Relaxed structures: Fm-3m YP(100) on P4/mmm TiAl(110)

1 cell of YP(100) on 1 of TiAl(110), with [01-1] along [1-10]; the film is strained by +1.3% and −1.0% in the plane and +0.2% along its normal. The learned potential PET-MAD placed the film on the substrate, for up to three pairs of terminations. DFT then relaxed up to 6 Å on each side of the interface, with the rest of the substrate held and the rest of the film rigid, and the same atoms of each slab alone.

The strained slab of Fm-3m YP(100) alone (5 P and 5 Y atoms), relaxed in r2SCAN+rVV10:
10
Lattice="3.9686 0 0 0 4.0613 0 0 0 25.6" pbc="T T F"
P 3.963 0.002 7.094
Y 1.979 2.033 7.218
Y 3.963 0.001 9.955
P 1.979 2.032 9.973
P 3.962 0 12.801
Y 1.978 2.031 12.801
Y 3.962 0.001 15.645
P 1.975 2.033 15.618
Y 1.978 2.034 18.37
P 3.963 0.003 18.489
